Relaxed structures: R-3 NaBiO3(0001) on F-43m CdTe(111)A

3 cells of NaBiO3(0001) on 4 of CdTe(111)A, with [1-100] along [10-1]; the film is strained by −4.5% and −4.5% in the plane and +3.9% along its normal. The learned potential PET-MAD placed the film on the substrate, for up to three pairs of terminations. DFT then relaxed up to 6 Å on each side of the interface, with the rest of the substrate held and the rest of the film rigid, and the same atoms of each slab alone.

The interface (24 Bi, 24 Cd, 24 Na, 72 O and 24 Te atoms), relaxed in r2SCAN+rVV10:
168
Lattice="9.2304 0 0 -4.6152 7.9938 0 0 0 56" pbc="T T F"
Cd 4.575 2.646 6.71
Te 0.01 0.002 7.344
Te 6.877 3.972 7.517
Te 4.629 0.021 7.573
Te 2.324 4 7.574
Cd 2.152 1.244 8.598
Cd 7.095 1.246 8.592
Cd -0.046 5.311 8.584
Cd 4.617 5.52 8.593
Te 2.308 1.332 11.413
Te 6.923 1.332 11.413
Te 0 5.329 11.413
Te 4.615 5.329 11.413
Cd 0 2.665 12.355
Cd 4.615 2.665 12.355
Cd -2.308 6.662 12.355
Cd 2.308 6.662 12.355
Te 0 2.665 15.181
Te 4.615 2.665 15.181
Te -2.308 6.662 15.181
Te 2.308 6.662 15.181
Cd 0 0 16.123
Cd 4.615 0 16.123
Cd -2.308 3.997 16.123
Cd 2.308 3.997 16.123
Te 0 0 18.95
Te 4.615 0 18.95
Te -2.308 3.997 18.95
Te 2.308 3.997 18.95
Cd 2.308 1.332 19.892
Cd 6.923 1.332 19.892
Cd 0 5.329 19.892
Cd 4.615 5.329 19.892
Te 2.254 1.285 22.706
Te 6.984 1.325 22.707
Te -0.021 5.338 22.718
Te 4.572 5.392 22.706
Cd 4.609 2.663 23.309
Cd 0.025 2.711 23.748
Cd 2.244 6.67 23.75
Cd -2.31 6.62 23.754
Te 4.598 2.663 26.192
Te 0.074 2.533 26.544
Te -2.509 6.666 26.548
Te 2.361 6.81 26.545
Cd 6.958 3.92 27.091
Cd 2.341 4.089 27.091
Cd -0.125 7.988 27.096
Na 9.204 0.008 28.471
Na -0.021 5.331 28.628
Na 4.594 2.669 29.148
O 4.556 0.555 29.532
O 6.442 3.696 29.531
O 2.78 3.757 29.531
O 1.697 0.919 29.674
O 7.553 1.038 29.674
O -0.077 3.427 29.724
O 4.525 6.052 29.673
O 1.655 6.241 29.725
O -1.644 6.333 29.725
Bi 6.153 0 30.755
Bi 1.5 2.653 30.754
Bi 6.125 5.356 30.754
Bi 7.679 2.679 30.973
Bi 3.042 5.338 30.971
Bi -1.558 7.986 30.972
O 6.183 1.69 32.005
O 2.949 1.782 32.004
O 4.646 4.536 32.003
O 0.037 1.967 32.109
O 1.682 4.268 32.1
O -1.798 4.391 32.1
O -2.969 6.966 32.109
O 2.863 7.069 32.109
O 0.048 7.343 32.101
Na 9.207 0.005 33.249
Na -0.023 5.334 33.217
Na 4.592 2.67 33.276
Na 6.129 0.004 33.949
Na 1.517 2.673 33.949
Na 6.135 5.333 33.949
O 1.422 0.689 35.083
O 7.894 0.912 35.085
O 4.463 1.077 35.084
O 6.037 3.353 35.083
O 3.279 3.577 35.085
O -0.152 3.742 35.084
O 1.422 6.018 35.083
O -1.336 6.242 35.085
O 4.463 6.406 35.084
Bi 3.055 0.005 36.129
Bi 7.67 2.67 36.129
Bi 3.055 5.335 36.129
Bi 9.211 0.004 36.492
Bi 4.595 2.668 36.492
Bi -0.02 5.333 36.492
O 3.185 1.597 37.535
O -0.245 1.762 37.534
O 6.228 1.985 37.537
O -1.431 4.262 37.535
O 4.37 4.426 37.534
O 1.613 4.649 37.537
O 3.185 6.926 37.535
O -0.245 7.091 37.534
O -3.002 7.314 37.537
Na 6.132 0.003 38.661
Na 1.517 2.667 38.661
Na 6.132 5.332 38.661
Na 3.055 0.005 39.37
Na 7.671 2.67 39.37
Na 3.055 5.335 39.37
O 7.575 0.689 40.495
O 4.818 0.912 40.498
O 1.386 1.077 40.496
O 2.96 3.353 40.495
O 0.202 3.577 40.498
O 6.002 3.742 40.496
O -1.655 6.018 40.495
O 4.818 6.242 40.498
O 1.386 6.406 40.496
Bi 9.208 0.005 41.541
Bi 4.593 2.67 41.541
Bi -0.022 5.335 41.541
Bi 6.134 0.004 41.905
Bi 1.518 2.668 41.905
Bi 6.134 5.333 41.905
O 0.108 1.597 42.948
O 5.908 1.762 42.947
O 4.723 4.262 42.948
O 1.293 4.426 42.947
O 0.108 6.926 42.948
O -3.322 7.091 42.947
O 3.151 1.985 42.95
O -1.464 4.649 42.95
O 3.151 7.314 42.95
Na 3.055 0.003 44.074
Na 7.671 2.667 44.074
Na 3.056 5.332 44.074
Na 9.209 0.004 44.78
Na 4.594 2.669 44.78
Na -0.021 5.333 44.78
O 4.541 0.706 45.932
O 1.707 0.936 45.935
O 7.539 1.032 45.934
O -0.075 3.37 45.932
O 6.322 3.601 45.935
O 2.924 3.697 45.934
O 4.541 6.035 45.932
O 1.707 6.266 45.935
O -1.691 6.361 45.934
Bi 6.134 0.004 47.066
Bi 1.519 2.669 47.066
Bi 6.134 5.333 47.066
Bi 3.059 0.003 47.246
Bi 7.674 2.668 47.246
Bi 3.059 5.333 47.246
O 6.289 1.641 48.372
O 2.859 1.714 48.374
O 0.025 1.981 48.373
O 1.673 4.306 48.372
O -1.756 4.379 48.374
O 4.64 4.646 48.373
O -2.942 6.97 48.372
O 2.859 7.043 48.374
O 0.025 7.31 48.373
Na 9.21 0.001 49.311
Na 4.595 2.665 49.311
Na -0.02 5.33 49.311

The strained slab of R-3 NaBiO3(0001) alone (24 Bi, 24 Na and 72 O atoms), relaxed in r2SCAN+rVV10:
120
Lattice="9.2304 0 0 -4.6152 7.9938 0 0 0 33.6" pbc="T T F"
Na 9.208 0.011 6.519
Na 4.592 2.676 6.519
Na -0.023 5.341 6.519
O 4.548 0.693 7.43
O 1.717 0.964 7.43
O 7.513 1.041 7.431
O -0.067 3.358 7.431
O 6.331 3.628 7.431
O 2.897 3.706 7.431
O 4.548 6.022 7.431
O 1.717 6.293 7.431
O -1.718 6.37 7.43
Bi 6.131 0.011 8.553
Bi 1.516 2.676 8.553
Bi 6.131 5.34 8.554
Bi 3.054 0.011 8.739
Bi 7.669 2.676 8.74
Bi 3.054 5.34 8.74
O 2.871 1.744 9.862
O 6.261 1.651 9.863
O 0.031 1.969 9.864
O 1.646 4.316 9.863
O -1.744 4.408 9.863
O 4.646 4.634 9.864
O -2.969 6.981 9.863
O 2.871 7.073 9.863
O 0.03 7.298 9.863
Na 9.208 0.011 11.029
Na 4.592 2.676 11.029
Na -0.023 5.341 11.029
Na 6.133 0.012 11.735
Na 1.517 2.678 11.735
Na 6.133 5.342 11.735
O 1.423 0.695 12.867
O 7.896 0.919 12.87
O 4.464 1.084 12.868
O 6.038 3.36 12.867
O 3.28 3.584 12.87
O -0.151 3.748 12.868
O 1.423 6.024 12.867
O -1.335 6.248 12.87
O 4.464 6.413 12.868
Bi 3.056 0.012 13.913
Bi 7.671 2.676 13.913
Bi 3.056 5.341 13.913
Bi 9.212 0.011 14.277
Bi 4.596 2.675 14.277
Bi -0.019 5.34 14.277
O 3.186 1.604 15.32
O -0.244 1.768 15.319
O 6.229 1.991 15.322
O -1.43 4.269 15.32
O 4.371 4.433 15.319
O 1.614 4.656 15.322
O 3.186 6.933 15.32
O -0.244 7.097 15.319
O -3.001 7.321 15.322
Na 6.133 0.009 16.445
Na 1.518 2.674 16.445
Na 6.133 5.339 16.445
Na 3.056 0.012 17.155
Na 7.672 2.677 17.155
Na 3.056 5.341 17.155
O 7.577 0.695 18.28
O 4.819 0.919 18.282
O 1.387 1.084 18.281
O 2.961 3.36 18.28
O 0.203 3.584 18.282
O 6.003 3.748 18.281
O -1.654 6.024 18.28
O 4.819 6.248 18.282
O 1.387 6.413 18.281
Bi 9.21 0.012 19.326
Bi 4.594 2.676 19.326
Bi -0.021 5.341 19.326
Bi 6.135 0.011 19.689
Bi 1.52 2.675 19.689
Bi 6.135 5.34 19.689
O 0.109 1.604 20.732
O 5.909 1.768 20.732
O 3.152 1.991 20.735
O 4.724 4.269 20.732
O 1.294 4.433 20.732
O -1.463 4.656 20.735
O 0.109 6.933 20.732
O -3.321 7.097 20.732
O 3.152 7.321 20.735
Na 3.057 0.009 21.858
Na 7.672 2.674 21.858
Na 3.057 5.339 21.858
Na 9.21 0.011 22.565
Na 4.595 2.675 22.565
Na -0.02 5.34 22.565
O 4.542 0.712 23.717
O 1.708 0.943 23.719
O 7.541 1.039 23.718
O -0.073 3.377 23.717
O 6.323 3.608 23.719
O 2.925 3.703 23.718
O 4.542 6.042 23.717
O 1.708 6.272 23.719
O -1.69 6.368 23.718
Bi 6.136 0.011 24.851
Bi 1.52 2.675 24.851
Bi 6.136 5.34 24.851
Bi 3.06 0.01 25.03
Bi 7.675 2.675 25.03
Bi 3.06 5.339 25.03
O 6.29 1.648 26.156
O 2.861 1.721 26.158
O 0.026 1.988 26.157
O 1.674 4.312 26.156
O -1.755 4.386 26.158
O 4.641 4.652 26.157
O -2.941 6.977 26.156
O 2.861 7.05 26.158
O 0.026 7.317 26.157
Na 9.211 0.007 27.096
Na 4.596 2.672 27.096
Na -0.019 5.337 27.096

The interface (24 Bi, 24 Cd, 24 Na, 72 O and 24 Te atoms), relaxed in r2SCAN+rVV10:
168
Lattice="9.2304 0 0 -4.6152 7.9938 0 0 0 60.48" pbc="T T F"
Te 4.694 0.045 7.768
Te 9.175 0.044 7.768
Te 6.935 3.925 7.764
Cd 2.319 0.763 8.972
Cd 6.935 1.339 8.99
Cd -0.489 5.624 8.973
Cd 5.13 5.624 8.978
Te 2.308 1.342 11.727
Te 0.007 5.325 11.729
Te 4.607 5.325 11.73
Te 6.923 1.333 11.808
Cd 0 2.665 12.687
Cd 4.615 2.665 12.687
Cd -2.308 6.662 12.687
Cd 2.308 6.662 12.687
Te 0 2.665 15.513
Te 4.615 2.665 15.513
Te -2.308 6.662 15.513
Te 2.308 6.662 15.513
Cd 0 0 16.455
Cd 4.615 0 16.455
Cd -2.308 3.997 16.455
Cd 2.308 3.997 16.455
Te 0 0 19.281
Te 4.615 0 19.281
Te -2.308 3.997 19.281
Te 2.308 3.997 19.281
Cd 2.308 1.332 20.223
Cd 6.923 1.332 20.223
Cd 0 5.329 20.223
Cd 4.615 5.329 20.223
Te 2.308 1.332 23.05
Te 6.923 1.332 23.05
Te 0 5.329 23.05
Te 4.615 5.329 23.05
Cd 2.31 6.661 23.788
Cd 4.61 2.665 23.999
Cd -2.312 6.665 24
Cd 0.038 2.642 24.184
Te 2.187 6.711 26.527
Te 4.526 2.814 26.836
Te -2.472 6.627 26.842
Cd 4.489 0.069 26.903
Te 0.25 2.478 27.164
Cd -2.134 3.864 27.181
Cd 2.355 4.375 28.192
Cd 4.32 7.641 28.208
Te 3.754 5.749 30.14
Na 6.397 4.738 32.113
Na 1.79 7.398 32.115
Na 1.822 2.067 32.178
O 4.702 0.442 33.035
O 6.374 2.748 33.039
O 0.11 3.097 33.049
O 1.741 0.084 33.075
O 8.152 0.333 33.085
O 3.545 3.054 33.063
O 1.766 5.431 33.094
O -1.081 5.684 33.052
O 4.765 5.748 33.154
Bi 7.953 2.067 34.168
Bi 3.337 4.74 34.23
Bi -1.278 7.397 34.176
Bi 4.878 2.072 34.351
Bi 0.257 4.733 34.366
Bi 4.88 7.406 34.419
O 3.474 1.048 35.479
O 0.075 1.159 35.509
O 6.466 1.363 35.478
O -1.16 3.711 35.477
O 4.685 3.779 35.52
O 1.837 4.027 35.515
O 3.474 6.375 35.546
O 0.074 6.466 35.49
O -2.746 6.713 35.526
Na 1.814 2.068 36.663
Na 6.413 4.736 36.658
Na 1.787 7.408 36.661
Na 7.955 2.075 37.36
Na 3.339 4.737 37.386
Na -1.274 7.401 37.364
O 7.861 0.092 38.503
O 5.103 0.316 38.506
O 1.672 0.48 38.504
O 3.246 2.756 38.503
O 0.488 2.98 38.506
O 6.287 3.145 38.504
O -1.37 5.421 38.503
O 5.103 5.645 38.506
O 1.672 5.81 38.504
Bi 4.879 2.073 39.549
Bi 0.263 4.738 39.549
Bi 4.879 7.402 39.549
Bi 1.804 2.072 39.913
Bi 6.419 4.736 39.913
Bi 1.804 7.401 39.913
O 0.393 1 40.956
O 6.194 1.165 40.955
O 3.437 1.388 40.958
O 5.008 3.665 40.956
O 1.578 3.829 40.955
O -1.179 4.053 40.958
O 0.393 6.33 40.956
O -3.037 6.494 40.955
O 3.437 6.717 40.958
Na 7.956 2.071 42.082
Na 3.341 4.735 42.082
Na -1.274 7.4 42.082
Na 4.879 2.073 42.791
Na 0.264 4.738 42.791
Na 4.879 7.402 42.791
O 4.784 0.092 43.916
O 2.026 0.316 43.919
O 7.825 0.48 43.917
O 0.169 2.756 43.916
O 6.641 2.98 43.919
O 3.21 3.145 43.917
O 4.784 5.421 43.916
O 2.026 5.645 43.919
O -1.405 5.81 43.917
Bi 1.802 2.073 44.962
Bi 6.417 4.738 44.962
Bi 1.802 7.402 44.962
Bi 7.958 2.072 45.325
Bi 3.342 4.736 45.325
Bi -1.273 7.401 45.325
O 6.547 1 46.368
O 3.117 1.165 46.368
O 0.36 1.388 46.371
O 1.932 3.665 46.368
O -1.499 3.829 46.368
O 4.975 4.053 46.371
O -2.684 6.33 46.368
O 3.117 6.494 46.368
O 0.36 6.717 46.371
Na 4.879 2.071 47.494
Na 0.264 4.735 47.494
Na 4.879 7.4 47.494
Na 1.803 2.072 48.201
Na 6.418 4.736 48.201
Na 1.803 7.401 48.201
O 1.749 0.109 49.353
O 8.146 0.34 49.355
O 4.748 0.435 49.354
O 6.365 2.773 49.353
O 3.531 3.004 49.355
O 0.133 3.1 49.354
O 1.749 5.438 49.353
O -1.084 5.669 49.355
O 4.748 5.764 49.354
Bi 7.958 2.072 50.487
Bi 3.343 4.736 50.487
Bi -1.272 7.401 50.487
Bi 4.882 2.071 50.666
Bi 0.267 4.736 50.666
Bi 4.882 7.4 50.666
O 3.497 1.044 51.792
O 0.068 1.117 51.794
O 6.464 1.384 51.793
O -1.118 3.709 51.792
O 4.683 3.782 51.794
O 1.849 4.049 51.793
O 0.068 6.447 51.794
O 3.497 6.373 51.792
O -2.767 6.713 51.793
Na 1.803 2.068 52.732
Na 6.419 4.733 52.732
Na 1.803 7.398 52.732
